Relaxed point defects in CaGa2As2 (R-3m)

Each is one defect in a periodic cell, named by the atoms that it adds and removes. Nearby atoms may have rearranged, and its site needn't be the most stable one. Unless it was free, the lattice is the bulk crystal's, which may come from another functional.

One interstitial H atom (As20Ca10Ga20H, charge +1), loosely relaxed in r2SCAN:
51
Lattice="3.9875 4.6043 8.3221 9.9687 -3.4533 0 5.9812 5.7554 -8.3221" pbc="T T T"
Ca 5.993 5.767 -8.271
As 9.978 3.447 -6.339
As 13.957 3.446 -6.342
Ga 13.947 1.143 -5.358
Ga 7.983 4.61 -5.343
Ga 11.962 4.6 -5.328
Ga 5.978 1.141 -2.916
Ga 9.972 1.133 -2.907
Ga 13.828 1.073 -2.922
Ga 8.101 4.537 -2.913
Ga 11.981 4.607 -2.904
Ga 15.956 4.754 -2.923
Ga 9.978 8.061 -2.915
As 5.975 5.755 -2.17
As 9.97 -1.153 -1.876
As 3.98 2.279 -1.872
As 7.975 2.279 -1.883
As 11.941 2.308 -1.868
As 9.99 5.763 -1.866
As 13.947 5.775 -1.869
As 17.959 5.765 -1.866
H 5.987 5.78 -0.56
Ca 15.954 6.911 0.047
Ca 3.988 -0.021 0.052
Ca 7.98 -0.018 0.051
Ca 11.959 -0.005 0.051
Ca 5.981 3.374 0.053
Ca 9.958 3.447 0.063
Ca 13.894 3.486 0.058
Ca 8.045 6.945 0.07
Ca 11.973 6.915 0.071
As 13.971 1.152 1.941
As 7.96 4.606 1.944
As 15.95 4.584 1.949
As 2 1.149 1.976
As 5.985 1.138 1.973
As 9.969 1.145 1.97
As 11.957 4.598 1.977
As 9.982 8.062 1.992
Ga 9.967 -1.157 2.968
Ga 3.992 2.306 2.978
Ga 7.969 2.301 2.984
Ga 11.967 2.284 2.983
Ga 5.974 5.745 2.991
Ga 9.952 5.741 2.979
Ga 13.954 5.743 2.984
Ga 7.973 2.33 5.416
Ga 11.977 2.313 5.416
Ga 5.97 5.738 5.422
As 9.972 3.454 6.439
As 5.972 3.447 6.452

One interstitial H atom (As38Ca19Ga38H, charge -1), relaxed in r2SCAN:
96
Lattice="3.9875 -9.2087 8.3221 -9.9687 -5.7554 8.3221 3.9875 -11.5109 -8.3221" pbc="T T T"
Ga 2.025 -12.673 -5.449
Ga 3.975 -16.101 -2.959
Ga 2.023 -12.684 -3.041
Ga -0.01 -9.174 -3.042
Ga 1.975 -5.773 -2.957
As -0.003 -11.512 -2.268
As -1.987 -14.939 -1.932
As 1.983 -14.944 -1.94
As 3.967 -11.51 -1.937
As 1.973 -8.076 -1.938
Ca 5.984 -17.263 -0.024
Ca -1.979 -17.234 -0.001
Ca 1.976 -17.237 -0.023
Ca -3.975 -13.802 0.006
Ca 3.983 -13.793 -0.016
Ca 0.005 -13.593 -0.014
Ca -1.801 -10.475 -0.012
Ca 1.799 -10.467 -0.015
Ca 0 -6.919 0.008
H 0.008 -11.522 0.506
As -1.986 -19.559 1.912
As 1.979 -19.558 1.885
As 5.985 -19.566 1.886
As -3.996 -16.124 1.914
As 0.002 -16.077 1.898
As 3.988 -16.091 1.858
As -5.997 -12.661 1.911
As -3.956 -9.231 1.9
As 2.002 -5.751 1.911
As -2.002 -5.745 1.911
As 0.022 -2.317 1.856
As -2.05 -12.699 1.997
As 2.052 -12.696 1.993
As 0.002 -9.142 1.997
Ga 1.955 -21.881 2.871
Ga -3.988 -18.421 2.93
Ga 0.007 -18.38 2.925
Ga 3.989 -18.386 2.869
Ga -5.982 -14.962 2.934
Ga 0.005 -11.51 2.875
Ga -3.994 -4.598 2.927
Ga 0.007 -4.601 2.924
Ga -2.001 -14.988 2.962
Ga 2.014 -14.982 2.96
Ga -4.009 -11.515 2.959
Ga 4.017 -11.515 2.961
Ga -2.002 -8.034 2.957
Ga 2.011 -8.036 2.963
Ga 1.948 -21.891 5.282
Ga -0.001 -11.518 5.327
Ga -1.977 -21.867 5.366
Ga -4.008 -18.421 5.369
Ga 0.009 -18.425 5.367
Ga -5.999 -14.97 5.368
Ga -1.996 -14.991 5.386
Ga 1.995 -15.001 5.388
Ga -4.005 -11.515 5.383
Ga 3.996 -11.506 5.385
Ga -5.984 -8.059 5.355
Ga -2.012 -8.05 5.383
Ga 2.007 -8.05 5.387
Ga -3.998 -4.59 5.365
As -1.974 -24.163 6.402
As -3.978 -20.723 6.382
As 0.022 -20.721 6.392
As -1.999 -17.288 6.402
As 2.009 -17.299 6.41
As -3.994 -13.826 6.39
As 0.003 -13.827 6.393
As 3.989 -13.818 6.398
As -5.996 -10.364 6.392
As -1.996 -10.361 6.392
As 1.995 -10.358 6.4
As -7.956 -6.891 6.391
As -3.999 -6.894 6.399
As 0 -6.894 6.388
Ca -1.965 -19.576 8.316
Ca -4.015 -16.116 8.313
Ca 0.01 -16.147 8.311
Ca -6.01 -12.705 8.29
Ca -1.994 -12.671 8.294
Ca 1.986 -12.668 8.296
Ca -7.962 -9.21 8.295
Ca -3.998 -9.207 8.299
Ca -0.006 -9.205 8.298
As -3.971 -18.412 10.233
As -6.014 -14.987 10.223
As -2.001 -14.97 10.224
As -4.022 -11.534 10.17
As -0.008 -11.513 10.215
Ga -3.996 -20.715 11.249
Ga -1.955 -17.279 11.24
Ga -4.012 -13.826 11.235
Ga -5.968 -10.352 11.25
Ga -3.976 -13.8 13.677
Ca -5.971 -14.96 16.619
